Relaxed structures: CuIn3N2S2

In CuIn3N2S2, every In atom was replaced by Al, Sc or Y. Each began in the structure of CuIn3N2S2, and the atoms and the lattice relaxed within its symmetry.

CuIn3N2S2 (P-4m2), relaxed in rev-vdW-DF2 (VASP):
{"group": "P-4m2", "cell": {"a": 3.726, "c": 10.625}, "sites": [["Cu", "1a", 0, 0, 0], ["In", "1d", 0, 0, 0.5], ["In", "2f", 0.5, 0.5, 0.2782], ["N", "2g", 0, 0.5, 0.3891], ["S", "2g", 0, 0.5, 0.8764]]}

CuIn3N2S2 (P-4m2), relaxed in LAK (VASP):
{"group": "P-4m2", "cell": {"a": 3.759, "c": 10.746}, "sites": [["Cu", "1a", 0, 0, 0], ["In", "1d", 0, 0, 0.5], ["In", "2f", 0.5, 0.5, 0.2784], ["N", "2g", 0, 0.5, 0.3893], ["S", "2g", 0, 0.5, 0.873]]}

CuIn3N2S2 (P-4m2), relaxed in HISS (our DFT code):
{"group": "P-4m2", "cell": {"a": 3.686, "c": 10.52}, "sites": [["Cu", "1a", 0, 0, 0], ["In", "1d", 0, 0, 0.5], ["In", "2f", 0.5, 0.5, 0.2809], ["N", "2g", 0, 0.5, 0.3913], ["S", "2g", 0, 0.5, 0.8688]]}

CuAl3N2S2 (P-4m2), relaxed in PBEsol (our DFT code):
{"group": "P-4m2", "cell": {"a": 3.383, "c": 9.663}, "sites": [["Al", "1d", 0, 0, 0.5], ["Al", "2f", 0.5, 0.5, 0.3003], ["Cu", "1a", 0, 0, 0], ["N", "2g", 0, 0.5, 0.4021], ["S", "2g", 0, 0.5, 0.8492]]}

CuAl3N2S2 (P-4m2), relaxed in LAK (VASP):
{"group": "P-4m2", "cell": {"a": 3.382, "c": 9.937}, "sites": [["Al", "1d", 0, 0, 0.5], ["Al", "2f", 0.5, 0.5, 0.3019], ["Cu", "1a", 0, 0, 0], ["N", "2g", 0, 0.5, 0.4029], ["S", "2g", 0, 0.5, 0.8422]]}

CuAl3N2S2 (P-4m2), relaxed in HISS (our DFT code):
{"group": "P-4m2", "cell": {"a": 3.359, "c": 9.82}, "sites": [["Al", "1d", 0, 0, 0.5], ["Al", "2f", 0.5, 0.5, 0.303], ["Cu", "1a", 0, 0, 0], ["N", "2g", 0, 0.5, 0.4037], ["S", "2g", 0, 0.5, 0.8419]]}

CuSc3N2S2 (P-4m2), relaxed in r2SCAN (our DFT code):
{"group": "P-4m2", "cell": {"a": 3.901, "c": 8.845}, "sites": [["Cu", "1a", 0, 0, 0], ["N", "2g", 0, 0.5, 0.4104], ["S", "2g", 0, 0.5, 0.8589], ["Sc", "1d", 0, 0, 0.5], ["Sc", "2f", 0.5, 0.5, 0.3077]]}

CuSc3N2S2 (P-4m2), relaxed in PBEsol (our DFT code):
{"group": "P-4m2", "cell": {"a": 3.884, "c": 8.685}, "sites": [["Cu", "1a", 0, 0, 0], ["N", "2g", 0, 0.5, 0.4107], ["S", "2g", 0, 0.5, 0.8604], ["Sc", "1d", 0, 0, 0.5], ["Sc", "2f", 0.5, 0.5, 0.3084]]}

CuSc3N2S2 (P-4m2), relaxed in LAK (VASP):
{"group": "P-4m2", "cell": {"a": 3.909, "c": 9.213}, "sites": [["Cu", "1a", 0, 0, 0], ["N", "2g", 0, 0.5, 0.4074], ["S", "2g", 0, 0.5, 0.8575], ["Sc", "1d", 0, 0, 0.5], ["Sc", "2f", 0.5, 0.5, 0.3047]]}

CuSc3N2S2 (P-4m2), relaxed in HISS (our DFT code):
{"group": "P-4m2", "cell": {"a": 3.909, "c": 8.817}, "sites": [["Cu", "1a", 0, 0, 0], ["N", "2g", 0, 0.5, 0.4137], ["S", "2g", 0, 0.5, 0.8531], ["Sc", "1d", 0, 0, 0.5], ["Sc", "2f", 0.5, 0.5, 0.3112]]}

CuY3N2S2 (P-4m2), relaxed in PBEsol (our DFT code):
{"group": "P-4m2", "cell": {"a": 3.939, "c": 10.233}, "sites": [["Cu", "1a", 0, 0, 0], ["N", "2g", 0, 0.5, 0.3887], ["S", "2g", 0, 0.5, 0.8856], ["Y", "1d", 0, 0, 0.5], ["Y", "2f", 0.5, 0.5, 0.2759]]}

CuY3N2S2 (P-4m2), relaxed in LAK (VASP):
{"group": "P-4m2", "cell": {"a": 3.992, "c": 10.599}, "sites": [["Cu", "1a", 0, 0, 0], ["N", "2g", 0, 0.5, 0.3889], ["S", "2g", 0, 0.5, 0.8807], ["Y", "1d", 0, 0, 0.5], ["Y", "2f", 0.5, 0.5, 0.2759]]}

CuSc3N2S2 (P-4m2), held on the lattice of CuIn3N2S2, relaxed in r2SCAN (our DFT code):
{"group": "P-4m2", "cell": {"a": 3.713, "c": 10.556}, "sites": [["Cu", "1a", 0, 0, 0], ["N", "2g", 0, 0.5, 0.3945], ["S", "2g", 0, 0.5, 0.8656], ["Sc", "1d", 0, 0, 0.5], ["Sc", "2f", 0.5, 0.5, 0.2876]]}

CuSc3N2S2 (P-4m2), held on the lattice of CuIn3N2S2, relaxed in PBEsol (our DFT code):
{"group": "P-4m2", "cell": {"a": 3.697, "c": 10.5}, "sites": [["Cu", "1a", 0, 0, 0], ["N", "2g", 0, 0.5, 0.3943], ["S", "2g", 0, 0.5, 0.8673], ["Sc", "1d", 0, 0, 0.5], ["Sc", "2f", 0.5, 0.5, 0.2875]]}

CuSc3N2S2 (P-4m2), held on the lattice of CuIn3N2S2, relaxed in LAK (VASP):
{"group": "P-4m2", "cell": {"a": 3.76, "c": 10.744}, "sites": [["Cu", "1a", 0, 0, 0], ["N", "2g", 0, 0.5, 0.395], ["S", "2g", 0, 0.5, 0.8622], ["Sc", "1d", 0, 0, 0.5], ["Sc", "2f", 0.5, 0.5, 0.2883]]}

CuSc3N2S2 (P-4m2), held on the lattice of CuIn3N2S2, relaxed in HISS (our DFT code):
{"group": "P-4m2", "cell": {"a": 3.686, "c": 10.52}, "sites": [["Cu", "1a", 0, 0, 0], ["N", "2g", 0, 0.5, 0.396], ["S", "2g", 0, 0.5, 0.861], ["Sc", "1d", 0, 0, 0.5], ["Sc", "2f", 0.5, 0.5, 0.2894]]}
